Relaxed point defects in CaBi2Ta2O9 (Cmc21)

Each is one defect in a periodic cell, named by the atoms that it adds and removes. Nearby atoms may have rearranged, and its site needn't be the most stable one. Unless it was free, the lattice is the bulk crystal's, which may come from another functional.

One interstitial Ca atom (Bi16Ca9O72Ta16, charge +2), loosely relaxed in r2SCAN:
113
Lattice="0 0 -10.9812 0 -10.8693 -5.4906 -12.5506 2.7173 -5.4906" pbc="T T T"
O -10.964 -8.349 -20.674
O -12.48 -6.389 -19.625
Ta -10.497 -6.786 -19.378
Ca -12.43 -4.046 -19.199
O -10.365 -5.141 -18.374
O -10.992 -7.931 -17.899
O -10.974 -2.503 -17.936
O -6.302 -8.108 -17.738
O -12.507 -4.44 -16.793
Ta -10.453 -4.075 -16.654
O -8.624 -3.631 -16.741
Ca -12.525 -6.788 -16.469
Ca -12.539 -1.403 -16.497
Bi -7.667 -6.982 -16.327
Bi -5.025 -9.641 -16.23
O -10.441 -0.312 -15.659
O -2.075 -8.329 -15.566
O -10.347 -5.703 -15.625
O -10.958 -8.34 -15.183
O -10.93 -2.903 -15.174
O -6.416 -8.238 -14.996
O -6.521 -5.425 -15.031
O -6.278 -2.737 -14.996
Ca -3.074 -6.69 -14.204
O -12.524 -6.379 -14.093
O -3.801 -4.522 -14.075
O -3.828 -9.853 -13.99
O -8.638 -7.234 -13.952
Ta -1.975 -3.946 -13.963
Ta -1.964 -9.594 -13.948
Ta -10.461 -6.774 -13.905
O -8.645 -1.659 -13.947
Ta -10.509 -1.319 -13.915
Ca -12.477 -4.045 -13.826
Ca -12.502 1.362 -13.731
Bi -7.705 -3.783 -13.51
Bi -5.012 -1.233 -13.517
Bi -7.569 1.433 -13.478
Bi -5.675 -6.682 -13.414
O -10.323 -5.134 -12.896
O -2.194 -2.365 -12.93
O -10.416 0.325 -12.919
O -1.97 -7.98 -12.833
O -1.584 -5.295 -12.552
O -10.998 -2.508 -12.454
O -10.965 -7.943 -12.424
O -6.284 -2.643 -12.27
O -6.254 0.061 -12.252
O -6.524 -8.164 -12.183
O -6.629 -5.329 -12.135
O -3.866 -6.448 -11.387
O -12.503 -4.508 -11.429
O -0.006 -1.784 -11.39
O -12.536 0.932 -11.357
O -8.672 -3.556 -11.256
O -8.657 1.731 -11.263
Ta -2.039 -6.805 -11.151
Ta -10.469 -4.075 -11.174
Ta -2.057 -1.353 -11.2
O -3.87 -0.88 -11.204
Ta -10.505 1.339 -11.167
Ca -12.491 -6.823 -11.004
Ca -12.515 -1.383 -11.002
Bi -7.536 -1.48 -10.759
Bi -5.002 -9.648 -10.737
Bi -5.088 -4.243 -10.749
Bi -7.736 -6.999 -10.598
O -2.176 -2.996 -10.196
O -10.374 -0.293 -10.156
O -2.138 -8.434 -10.144
O -10.318 -5.692 -10.129
O -1.555 -5.609 -9.719
O -10.98 -2.899 -9.694
O -1.49 -0.206 -9.706
O -6.286 -8.218 -9.463
O -6.322 -5.54 -9.488
O -6.264 -2.788 -9.521
O -6.265 -0.058 -9.494
O -3.902 -4.49 -8.557
O -0.013 -3.659 -8.633
O -12.537 -0.887 -8.597
O -3.874 -9.937 -8.538
Ta -2.041 -9.545 -8.464
Ta -2.086 -4.02 -8.485
O -8.62 -1.733 -8.461
O -8.652 -7.246 -8.417
Ta -10.454 -1.34 -8.43
Ca -12.492 1.441 -8.239
Bi -5.086 -6.703 -8.043
Bi -7.546 -3.92 -7.975
Bi -4.994 -1.21 -8.004
Bi -7.68 1.377 -7.999
O -2.182 -7.865 -7.462
O -2.184 -2.408 -7.436
O -10.361 0.31 -7.431
O -1.544 -5.212 -6.998
O -1.471 0.164 -6.956
O -6.289 -5.407 -6.756
O -6.245 -2.645 -6.77
O -6.28 0.061 -6.773
Ta -1.942 -6.788 -5.88
O -3.859 -0.88 -5.754
Ta -2.039 -1.36 -5.714
Ta -10.516 1.323 -5.673
O -8.668 1.671 -5.683
O -3.777 -6.41 -5.505
Bi -7.531 -1.462 -5.291
Bi -5.059 -4.239 -5.212
O -2.142 -3.003 -4.713
O -1.435 -5.613 -4.261
O -1.521 -0.201 -4.211
O -6.259 -0.06 -4.027
O -1.535 0.226 -1.447

One interstitial Ca atom (Bi16Ca9O72Ta16, charge +3, atomic moments summing to 0.9 μB), loosely relaxed in r2SCAN:
113
Lattice="0 0 -10.9812 0 -10.8693 -5.4906 -12.5506 2.7173 -5.4906" pbc="T T T"
O -10.935 -8.353 -20.685
O -12.462 -6.403 -19.675
Ta -10.505 -6.79 -19.378
Ca -12.442 -4.054 -19.219
O -10.394 -5.147 -18.368
O -10.996 -7.941 -17.907
O -10.986 -2.515 -17.94
O -6.29 -8.107 -17.7
O -12.547 -4.443 -16.774
Ta -10.453 -4.073 -16.658
O -8.629 -3.634 -16.743
Ca -12.519 -6.803 -16.472
Bi -7.638 -6.989 -16.299
Bi -4.971 -9.662 -16.224
O -10.44 -0.309 -15.661
O -2.084 -8.361 -15.616
O -10.348 -5.705 -15.634
O -10.951 -8.337 -15.188
O -10.936 -2.906 -15.182
O -6.46 -5.42 -14.991
O -6.276 -2.734 -14.995
O -6.312 -8.173 -14.925
Ca -3.166 -6.781 -14.244
O -12.528 -6.375 -14.109
O -3.82 -4.588 -14.069
O -3.81 -9.819 -13.988
Ta -1.935 -9.616 -13.966
Ta -1.992 -3.987 -13.963
O -8.613 -7.213 -13.942
Ta -10.449 -6.774 -13.912
O -8.65 -1.649 -13.936
Ta -10.527 -1.32 -13.919
Ca -12.497 -4.04 -13.842
Ca -12.497 1.349 -13.74
Bi -7.746 -3.716 -13.488
Bi -4.996 -1.233 -13.51
Bi -7.545 1.428 -13.454
Bi -5.753 -6.609 -13.317
O -1.891 -7.968 -12.906
O -10.328 -5.135 -12.902
O -2.206 -2.393 -12.934
O -10.424 0.321 -12.918
O -1.573 -5.28 -12.532
O -11.01 -2.509 -12.466
O -10.96 -7.948 -12.441
O -6.288 -2.626 -12.252
O -6.234 0.064 -12.242
O -6.494 -8.144 -12.143
O -6.68 -5.281 -12.068
O -3.889 -6.578 -11.686
O -12.499 -4.505 -11.43
O 0.001 -1.786 -11.403
O -8.685 -3.509 -11.287
O -12.537 0.924 -11.345
Ta -2.034 -6.833 -11.206
Ta -10.474 -4.078 -11.18
Ta -2.048 -1.371 -11.218
O -3.863 -0.878 -11.196
Ta -10.499 1.335 -11.165
O -8.646 1.742 -11.235
Ca -12.486 -6.833 -11.034
Ca -0.004 -4.125 -11.018
Ca -12.524 -1.396 -11.003
Bi -4.962 -9.643 -10.689
Bi -5.116 -4.171 -10.678
Bi -7.544 -1.438 -10.746
Bi -7.749 -6.988 -10.509
O -2.19 -8.444 -10.181
O -2.176 -3 -10.198
O -10.368 -0.297 -10.158
O -10.275 -5.685 -10.129
O -1.661 -5.633 -9.746
O -10.985 -2.904 -9.702
O -1.475 -0.221 -9.723
O -6.274 -2.759 -9.51
O -6.254 -0.026 -9.484
O -6.27 -8.216 -9.425
O -6.319 -5.529 -9.45
O -0.026 -3.681 -8.652
O -3.869 -9.947 -8.538
Ta -2.029 -9.547 -8.474
O -3.932 -4.446 -8.535
Ta -2.098 -4.025 -8.484
O -8.624 -1.741 -8.457
O -8.645 -7.239 -8.388
Ta -10.464 -1.35 -8.433
Ca -12.492 1.422 -8.26
Bi -5.076 -6.686 -7.982
Bi -4.976 -1.182 -7.978
Bi -7.666 1.381 -7.969
Bi -7.561 -3.901 -7.94
O -2.171 -7.861 -7.49
O -2.175 -2.412 -7.44
O -10.363 0.302 -7.442
O -1.55 -5.217 -7.006
O -1.463 0.158 -6.968
O -6.237 -2.627 -6.762
O -6.274 0.08 -6.755
O -6.296 -5.391 -6.703
Ta -1.944 -6.806 -5.887
O -3.853 -0.873 -5.763
Ta -2.031 -1.375 -5.713
Ta -10.509 1.318 -5.685
O -8.652 1.665 -5.72
O -3.788 -6.416 -5.555
Bi -7.517 -1.433 -5.284
Bi -5.023 -4.198 -5.217
O -2.17 -3.016 -4.711
O -1.477 -5.653 -4.245
O -1.517 -0.201 -4.224
O -6.251 -0.061 -4.011
O 0.001 -3.627 -3.125
O -1.538 0.216 -1.466

One interstitial Ca atom (Bi16Ca9O72Ta16, charge +1, atomic moments summing to 0.8 μB), loosely relaxed in r2SCAN:
113
Lattice="0 0 -10.9812 0 -10.8693 -5.4906 -12.5506 2.7173 -5.4906" pbc="T T T"
O -10.972 -8.349 -20.673
O -12.479 -6.376 -19.629
Ta -10.506 -6.784 -19.383
Ca -12.424 -4.042 -19.194
O -10.36 -5.137 -18.379
O -10.996 -7.925 -17.9
O -10.971 -2.498 -17.933
O -6.304 -8.102 -17.737
O -12.546 0.926 -16.881
O -12.494 -4.441 -16.794
Ta -10.458 -4.078 -16.651
O -8.626 -3.63 -16.749
Bi -7.665 -6.98 -16.32
Bi -5.015 -9.643 -16.227
O -10.429 -0.312 -15.664
O -2.077 -8.335 -15.556
O -10.336 -5.707 -15.629
O -10.965 -8.342 -15.183
O -10.927 -2.908 -15.169
O -6.414 -8.236 -14.993
O -6.507 -5.431 -15.03
O -6.277 -2.741 -14.997
Ca -3.043 -6.705 -14.204
O -12.519 -6.376 -14.098
O -3.809 -4.541 -14.083
O -3.842 -9.861 -13.99
Ta -1.973 -9.591 -13.97
O -8.649 -7.241 -13.955
Ta -1.978 -3.957 -13.984
Ta -10.474 -6.774 -13.907
O -8.647 -1.663 -13.948
Ta -10.513 -1.316 -13.918
Ca -12.5 -4.041 -13.824
Ca -12.522 1.361 -13.737
Bi -7.701 -3.782 -13.508
Bi -5.002 -1.227 -13.514
Bi -7.571 1.44 -13.475
Bi -5.647 -6.679 -13.414
O -10.325 -5.132 -12.9
O -2.195 -2.409 -12.897
O -10.409 0.33 -12.926
O -1.977 -8.006 -12.79
O -1.574 -5.299 -12.535
O -10.996 -2.502 -12.451
O -10.974 -7.939 -12.423
O -6.286 -2.636 -12.272
O -6.252 0.067 -12.255
O -6.521 -8.154 -12.188
O -6.613 -5.326 -12.143
O -3.883 -6.437 -11.369
O -12.497 -4.501 -11.417
O -12.525 0.925 -11.36
O -8.672 -3.556 -11.261
O -8.662 1.74 -11.267
Ta -2.047 -6.794 -11.17
Ta -10.475 -4.076 -11.177
Ta -2.058 -1.339 -11.216
O -3.88 -0.871 -11.213
Ta -10.513 1.34 -11.17
Ca 0 -9.501 -10.988
Ca -12.523 -6.817 -11.015
Ca -0.011 -4.119 -11.013
Ca -12.53 -1.381 -11.012
Bi -7.536 -1.483 -10.758
Bi -4.991 -9.65 -10.731
Bi -5.073 -4.245 -10.735
Bi -7.733 -6.996 -10.602
O -2.167 -2.982 -10.175
O -10.365 -0.292 -10.16
O -2.138 -8.404 -10.109
O -10.311 -5.692 -10.133
O -1.545 -5.61 -9.714
O -10.974 -2.9 -9.693
O -1.486 -0.216 -9.703
O -6.29 -8.219 -9.464
O -6.318 -5.541 -9.488
O -6.266 -2.788 -9.521
O -6.264 -0.057 -9.497
O -3.889 -9.947 -8.555
O -3.911 -4.503 -8.569
O -0.002 -3.658 -8.635
O -12.526 -0.89 -8.598
Ta -2.048 -9.544 -8.482
Ta -2.086 -4.036 -8.502
O -8.622 -1.737 -8.464
O -8.659 -7.25 -8.425
Ta -10.459 -1.335 -8.43
Ca -12.514 1.44 -8.245
Bi -5.079 -6.698 -8.038
Bi -7.546 -3.916 -7.971
Bi -4.986 -1.202 -8
Bi -7.682 1.388 -7.998
O -2.184 -7.926 -7.401
O -2.183 -2.442 -7.407
O -10.354 0.316 -7.435
O -1.528 -5.221 -7.007
O -1.453 0.154 -6.96
O -6.286 -5.403 -6.756
O -6.246 -2.639 -6.773
O -6.282 0.065 -6.774
Ta -1.947 -6.778 -5.875
O -3.869 -0.866 -5.767
Ta -2.04 -1.342 -5.74
Ta -10.525 1.325 -5.675
O -8.674 1.688 -5.691
O -3.79 -6.39 -5.513
Bi -7.529 -1.467 -5.29
Bi -5.04 -4.248 -5.209
O -2.142 -2.974 -4.688
O -1.425 -5.601 -4.246
O -1.517 -0.208 -4.211
O -6.26 -0.063 -4.029
O -1.519 0.202 -1.455

One interstitial Ta atom (Bi16Ca8O72Ta17, charge +5), loosely relaxed in r2SCAN:
113
Lattice="0 0 -10.9812 0 -10.8693 -5.4906 -12.5506 2.7173 -5.4906" pbc="T T T"
O -10.947 -8.384 -20.647
Ta -10.474 -6.794 -19.415
Ca -12.547 -4.077 -19.218
O -10.363 -5.168 -18.367
O -6.08 -8.023 -17.93
O -10.934 -7.927 -17.873
O -11.021 -2.536 -17.909
O -12.514 0.953 -16.821
Ta -10.516 -4.013 -16.702
O -8.667 -3.718 -16.692
Ta -5.669 -6.786 -16.506
Bi -8.608 -6.877 -16.263
O -10.432 -5.809 -15.716
O -2.085 -8.495 -15.619
O -10.343 -0.315 -15.613
O -6.199 -5.38 -15.282
O -11.034 -8.379 -15.157
O -6.214 -8.076 -15.186
O -11.001 -2.943 -15.168
O -6.271 -2.672 -14.974
O -8.756 -7.183 -14.158
O -12.544 -0.977 -14.063
O -3.888 -9.996 -14.014
O -0.003 -9.149 -14.034
O -3.898 -4.4 -13.967
O -8.662 -1.815 -13.964
Ta -2.049 -9.523 -13.885
Ta -2.032 -4.083 -13.898
Ta -10.503 -1.365 -13.88
Ta -10.672 -6.795 -13.813
Bi -7.613 -3.887 -13.491
Bi -5.041 -1.177 -13.524
Bi -7.489 1.576 -13.519
Bi -4.82 -6.567 -13.267
O -2.224 -7.89 -12.875
O -10.383 -5.151 -12.899
O -2.103 -2.446 -12.878
O -10.372 0.269 -12.868
O -11.005 -7.961 -12.383
O -1.577 -5.264 -12.425
O -11.009 -2.549 -12.415
O -6.243 -8.054 -12.323
O -6.262 -5.309 -12.321
O -6.333 -2.604 -12.253
O -6.282 0.078 -12.233
O -12.533 -4.543 -11.352
O -0.023 -7.235 -11.348
O -8.623 -3.674 -11.289
O -3.917 -6.399 -11.181
Ta -10.448 -4.088 -11.154
Ta -2.005 -1.407 -11.158
O -3.902 -1.043 -11.157
Ta -10.598 1.283 -11.152
O -8.732 1.883 -11.172
Ta -2 -6.836 -11.144
Ca -0.037 -9.572 -10.998
Ca -0.016 -4.102 -10.969
Bi -5.031 -4.007 -10.858
Bi -5.04 -9.678 -10.806
Bi -7.597 -6.907 -10.841
Bi -7.591 -1.457 -10.746
Bi -4.811 0.956 -10.739
O -2.178 -8.441 -10.111
O -10.393 -5.728 -10.145
O -2.084 -3.02 -10.14
O -10.334 -0.321 -10.135
O -1.561 -5.66 -9.672
O -6.282 -5.434 -9.671
O -10.983 -2.946 -9.689
O -1.55 -0.23 -9.673
O -6.278 -8.168 -9.632
O -6.292 -2.746 -9.501
O -6.271 -0.048 -9.5
O -0.005 -9.08 -8.612
Bi -4.812 -6.571 -8.609
O -3.884 -4.458 -8.647
O -12.525 -0.978 -8.605
O -3.943 -9.917 -8.474
O -8.627 -7.182 -8.478
Ta -2.125 -9.529 -8.405
Ta -2.049 -4.064 -8.414
O -8.661 -1.883 -8.432
Ta -10.483 -1.357 -8.427
Ca -0.007 -6.743 -8.253
Ca -0.006 -1.342 -8.246
Bi -7.506 1.542 -8.054
Bi -7.525 -3.937 -7.988
Bi -5.018 -1.224 -8.011
O -2.179 -7.884 -7.381
O -2.187 -2.455 -7.375
O -10.37 0.257 -7.392
O -5.926 -5.406 -6.922
O -1.622 -5.272 -6.922
O -1.601 0.161 -6.908
O -6.328 0.055 -6.776
O -6.285 -2.666 -6.703
O 0.001 -1.786 -5.851
O -8.638 1.785 -5.846
Ta -1.876 -6.889 -5.666
Ta -2.097 -1.378 -5.655
Ta -10.461 1.297 -5.654
O -3.971 -1.101 -5.647
O -3.84 -6.571 -5.464
Ca -0.027 -4.136 -5.486
Ca -0.007 -9.627 -5.415
Bi -7.631 -1.442 -5.251
Bi -4.879 -3.755 -5.215
O -2.134 -3.022 -4.649
O -1.53 -5.661 -4.193
O -1.585 -0.206 -4.182
O -6.347 -0.004 -4.017
Ca -0.029 -1.378 -2.734
O -1.576 0.194 -1.435

One interstitial Ta atom (Bi16Ca8O72Ta17, charge +4, atomic moments summing to 0.8 μB), loosely relaxed in r2SCAN:
113
Lattice="0 0 -10.9812 0 -10.8693 -5.4906 -12.5506 2.7173 -5.4906" pbc="T T T"
O -10.953 -8.358 -20.675
Ta -10.5 -6.798 -19.417
O -10.407 -5.171 -18.35
O -6.085 -8.073 -17.861
O -11.027 -7.977 -17.93
O -11.048 -2.514 -17.924
O -12.513 0.955 -16.83
Ta -10.534 -4.016 -16.687
O -8.683 -3.68 -16.713
Bi -8.661 -6.914 -16.482
Ta -5.75 -6.852 -16.393
O -2.136 -8.475 -15.62
O -10.52 -5.642 -15.601
O -10.343 -0.29 -15.617
O -11.041 -8.359 -15.209
O -6.122 -5.398 -15.163
O -11.042 -2.886 -15.19
O -6.045 -8.161 -15.054
O -6.273 -2.703 -14.99
O -8.755 -7.192 -14.269
O -0.022 -9.12 -14.067
O -3.902 -4.363 -13.952
O -8.665 -1.827 -13.983
Ta -2.045 -9.516 -13.885
Ta -10.61 -6.787 -13.861
Ta -2.029 -4.062 -13.902
Ta -10.503 -1.368 -13.901
Ca -0.01 -6.776 -13.738
Ca -12.543 -4.053 -13.742
Ca -12.549 1.382 -13.746
Bi -7.591 -3.912 -13.494
Bi -5.019 -1.22 -13.541
Bi -7.471 1.523 -13.505
Bi -4.797 -6.545 -13.237
O -2.251 -7.889 -12.87
O -10.374 -5.175 -12.862
O -2.097 -2.42 -12.896
O -10.383 0.263 -12.889
O -10.98 -7.967 -12.417
O -1.598 -5.246 -12.426
O -11.007 -2.554 -12.43
O -6.237 -8.029 -12.291
O -6.265 -5.311 -12.274
O -6.324 -2.618 -12.26
O -6.255 0.047 -12.251
O -0.05 -7.207 -11.379
O -8.633 -3.664 -11.276
O -3.912 -6.37 -11.155
Ta -10.454 -4.085 -11.155
Ta -1.987 -1.413 -11.16
O -3.895 -1.087 -11.165
Ta -10.598 1.275 -11.174
O -8.705 1.794 -11.245
Ta -2.007 -6.824 -11.135
Ca -0.028 -9.548 -10.985
Ca -0.015 -4.097 -10.973
Bi -5.012 -9.679 -10.777
Bi -7.56 -6.916 -10.809
Bi -5.019 -4.021 -10.819
Bi -4.767 0.916 -10.754
Bi -7.583 -1.467 -10.748
O -2.085 -3.033 -10.153
O -2.168 -8.441 -10.115
O -10.393 -5.716 -10.125
O -10.359 -0.319 -10.143
O -1.554 -5.661 -9.661
O -10.996 -2.935 -9.691
O -1.545 -0.221 -9.686
O -6.26 -8.17 -9.582
O -6.273 -5.438 -9.618
O -6.302 -2.757 -9.499
O -6.256 -0.065 -9.518
O -0.013 -9.116 -8.582
O -3.885 -4.452 -8.613
O -0.004 -3.674 -8.572
O -12.541 -0.958 -8.62
O -3.925 -9.944 -8.49
Bi -4.828 -6.545 -8.477
O -3.868 0.834 -8.53
Ta -2.103 -9.529 -8.407
O -8.651 -7.19 -8.39
Ta -2.035 -4.058 -8.41
O -8.666 -1.868 -8.444
Ta -10.487 -1.358 -8.424
Bi -7.461 1.558 -8.065
Bi -7.529 -3.938 -7.975
Bi -5.001 -1.226 -7.997
O -2.182 -7.883 -7.388
O -2.196 -2.434 -7.397
O -10.366 0.267 -7.403
O -5.987 -5.408 -6.857
O -1.616 -5.258 -6.925
O -1.578 0.176 -6.912
O -6.3 0.075 -6.788
O -6.282 -2.664 -6.707
O -0.007 -7.239 -5.854
O -0.011 -1.821 -5.863
O -8.621 1.788 -5.829
Ta -1.93 -6.875 -5.669
Ta -2.082 -1.378 -5.666
O -3.951 -1.055 -5.676
Ta -10.444 1.317 -5.676
O -3.882 -6.5 -5.586
Ca -0.001 -9.603 -5.458
Ca -0.023 -4.15 -5.489
Bi -7.623 -1.459 -5.259
Bi -4.872 -3.831 -5.219
O -2.163 -3.024 -4.668
O -1.563 -5.654 -4.192
O -1.573 -0.212 -4.189
O -6.319 -0.03 -4.024
Ca -0.006 -1.352 -2.742
O -1.587 0.197 -1.426

One interstitial Bi atom (Bi17Ca8O72Ta16, charge +5), loosely relaxed in r2SCAN:
113
Lattice="0 0 -10.9812 0 -10.8693 -5.4906 -12.5506 2.7173 -5.4906" pbc="T T T"
O -10.905 -8.389 -20.6
Ta -10.463 -6.749 -19.491
O -12.513 -6.467 -19.492
O -10.341 -5.148 -18.362
O -5.924 -8.17 -18.003
O -11.065 -2.517 -17.903
O -10.76 -7.783 -17.716
O -12.499 0.977 -16.8
Ta -10.538 -3.989 -16.694
O -8.69 -3.675 -16.697
Bi -8.948 -6.973 -16.598
Bi -5.911 -6.807 -16.477
O -10.52 -5.748 -15.697
O -2.08 -8.472 -15.586
O -10.346 -0.314 -15.62
O -11.015 -8.414 -15.158
O -11.02 -2.924 -15.156
O -6.164 -5.296 -15.12
O -5.979 -8.238 -15.013
O -6.263 -2.664 -14.978
O -8.773 -7.183 -14.322
O -12.547 -6.404 -14.073
O -3.897 -4.311 -13.978
Ta -2.059 -9.533 -13.88
Ta -2.015 -4.064 -13.893
O -8.669 -1.798 -13.935
Ta -10.504 -1.349 -13.895
Ta -10.605 -6.8 -13.827
Ca -0.028 -6.805 -13.743
Bi -7.475 1.503 -13.568
Bi -7.626 -3.892 -13.495
Bi -5.024 -1.212 -13.537
Bi -4.818 -6.563 -13.282
O -2.227 -7.897 -12.868
O -10.375 -5.153 -12.894
O -2.077 -2.423 -12.878
O -10.401 0.311 -12.904
O -10.96 -7.946 -12.365
O -1.606 -5.247 -12.42
O -11.018 -2.528 -12.411
O -6.242 -8.033 -12.322
O -6.279 -5.321 -12.299
O -6.328 -2.619 -12.263
O -6.282 0.04 -12.248
O -0.04 -7.213 -11.376
O -12.53 0.945 -11.38
O -8.652 -3.657 -11.293
O -3.92 -6.405 -11.163
Ta -10.48 -4.047 -11.174
Ta -2.01 -1.408 -11.154
O -8.688 1.746 -11.181
Ta -2.006 -6.83 -11.139
O -3.906 -1.105 -11.14
Ta -10.585 1.211 -11.13
Ca -0.056 -9.56 -10.971
Ca -0.03 -4.087 -10.958
Bi -7.537 -6.881 -10.864
Bi -5.008 -9.687 -10.803
Bi -5.023 -4.013 -10.847
Bi -7.571 -1.444 -10.787
Bi -4.782 0.94 -10.744
O -10.374 -5.721 -10.158
O -10.349 -0.383 -10.152
O -2.157 -8.435 -10.102
O -2.063 -3.021 -10.138
O -1.561 -5.664 -9.662
O -6.263 -5.446 -9.667
O -10.99 -2.956 -9.664
O -1.549 -0.212 -9.679
O -6.265 -8.172 -9.631
O -6.307 -2.754 -9.516
O -6.26 -0.077 -9.513
O -3.887 -4.441 -8.658
Bi -4.777 -6.582 -8.602
O -0.002 -3.689 -8.568
O -12.53 -0.95 -8.612
O -3.926 -9.937 -8.511
O -3.872 0.837 -8.504
Ta -2.111 -9.53 -8.4
O -8.619 -7.169 -8.351
Ta -2.051 -4.064 -8.408
O -8.673 -1.871 -8.393
Ta -10.493 -1.365 -8.403
Ca -0.03 -1.364 -8.277
Ca -0.022 -6.77 -8.227
Bi -7.504 1.54 -8.061
Bi -7.556 -3.903 -8.01
Bi -5.025 -1.253 -8.017
O -2.193 -7.894 -7.364
O -2.19 -2.446 -7.381
O -10.372 0.267 -7.397
O -5.922 -5.369 -6.982
O -1.64 -5.266 -6.919
O -1.581 0.163 -6.904
O -6.314 0.063 -6.789
O -6.295 -2.667 -6.716
O -0.014 -7.229 -5.844
O -8.62 1.764 -5.842
Ta -1.984 -6.86 -5.653
Ta -2.095 -1.369 -5.659
Ta -10.443 1.308 -5.658
O -3.962 -1.08 -5.64
Ca -0.028 -9.593 -5.453
O -3.885 -6.483 -5.48
Ca -0.054 -4.151 -5.484
Bi -7.608 -1.457 -5.287
Bi -4.818 -3.792 -5.162
O -2.124 -3.018 -4.667
O -1.551 -5.641 -4.181
O -1.571 -0.214 -4.182
O -6.323 -0.009 -4.023
Ca -0.016 -1.345 -2.711
O -1.595 0.197 -1.419

One interstitial Bi atom (Bi17Ca8O72Ta16, charge +3), loosely relaxed in r2SCAN:
113
Lattice="0 0 -10.9812 0 -10.8693 -5.4906 -12.5506 2.7173 -5.4906" pbc="T T T"
O -10.995 -8.27 -20.782
Ta -10.511 -6.777 -19.348
O -10.452 -5.144 -18.366
O -11.033 -7.957 -17.934
O -11.066 -2.509 -17.915
O -6.264 -8.053 -17.723
O -8.714 -3.651 -16.768
Ta -10.548 -4.034 -16.678
Bi -7.503 -6.883 -16.287
Bi -5.061 -9.661 -16.225
O -10.41 -5.711 -15.667
O -10.4 -0.364 -15.658
O -2.211 -8.446 -15.623
O -11.033 -8.367 -15.219
O -11.047 -2.941 -15.149
O -6.291 -8.169 -14.996
O -6.298 -5.468 -14.991
O -6.336 -2.769 -14.994
O -0.083 -9.134 -14.09
Ta -10.621 -6.8 -14.096
O -3.989 -9.929 -13.962
O -3.936 -4.432 -14
Ta -2.181 -9.506 -13.854
Ta -2.09 -4.06 -13.896
O -8.712 -1.824 -13.922
Ta -10.525 -1.362 -13.922
O -8.793 -7.168 -13.715
Ca -0.064 -6.78 -13.701
Bi -4.927 -6.602 -13.606
Bi -7.553 -3.948 -13.49
Bi -5.054 -1.244 -13.51
Bi -7.491 1.519 -13.505
O -2.244 -7.864 -12.873
O -2.221 -2.413 -12.889
O -10.425 0.293 -12.933
O -10.51 -5.264 -12.781
O -11.128 -7.999 -12.489
O -1.64 -5.234 -12.407
O -11.091 -2.515 -12.427
O -6.052 -8.16 -12.299
O -6.157 -5.34 -12.254
O -6.324 0.068 -12.265
O -6.319 -2.659 -12.235
Ca -9.505 -6.915 -11.423
O -0.064 -7.203 -11.33
O -0.052 -1.814 -11.315
O -8.683 1.768 -11.296
O -3.956 -6.362 -11.169
Ta -10.582 -3.977 -11.189
O -8.732 -3.73 -11.212
Ta -2.158 -1.408 -11.169
O -3.982 -1.009 -11.176
Ta -10.495 1.305 -11.215
Ta -2.134 -6.793 -11.139
Ca -0.103 -9.539 -11.035
Ca -0.092 -4.155 -10.957
Bi -4.885 -9.806 -10.767
Bi -6.882 -6.897 -10.694
Bi -4.915 -4.082 -10.749
Bi -7.587 -1.493 -10.749
O -2.226 -3.033 -10.151
O -10.416 -0.301 -10.162
O -2.25 -8.445 -10.131
O -10.597 -5.594 -10.059
O -1.63 -5.639 -9.65
O -11.111 -2.88 -9.685
O -1.623 -0.191 -9.696
O -6.305 -2.766 -9.511
O -6.351 -0.058 -9.509
O -5.952 -8.249 -9.39
O -6.066 -5.411 -9.438
O -0.076 -9.092 -8.631
O -8.7 -7.128 -8.618
O -0.034 -3.656 -8.613
O -3.927 -10.017 -8.491
O -8.724 -1.834 -8.482
Ta -2.135 -9.5 -8.435
O -3.921 -4.383 -8.383
Ta -2.077 -4.037 -8.392
Ta -10.544 -1.368 -8.445
Ca -0.09 -6.766 -8.242
Ca -0.041 -1.319 -8.248
Bi -7.597 -3.935 -7.993
Bi -5.073 -1.265 -8.035
Bi -7.518 1.522 -7.967
Bi -4.871 -6.584 -7.873
O -2.263 -7.89 -7.361
O -2.147 -2.385 -7.419
O -10.439 0.282 -7.444
O -1.624 -5.235 -6.91
O -1.655 0.213 -6.917
O -6.337 -2.655 -6.766
O -6.316 0.018 -6.751
O -6.31 -5.37 -6.718
O -0.107 -7.195 -5.859
O -0.028 -1.759 -5.874
O -8.779 1.791 -5.811
Ta -2.077 -1.402 -5.663
O -3.941 -1.058 -5.703
Ta -10.596 1.202 -5.727
Ta -2.129 -6.762 -5.648
O -3.962 -6.348 -5.636
Ca -0.072 -4.068 -5.471
Bi -0.192 -9.505 -5.416
Bi -7.589 -1.477 -5.278
Bi -5.037 -4.138 -5.249
O -2.163 -3.032 -4.662
O -1.612 -5.65 -4.153
O -1.598 -0.198 -4.203
O -6.307 -0.07 -4.029
O -0.056 -3.653 -3.097
Ca -0.073 -1.335 -2.761
O -1.638 0.183 -1.437
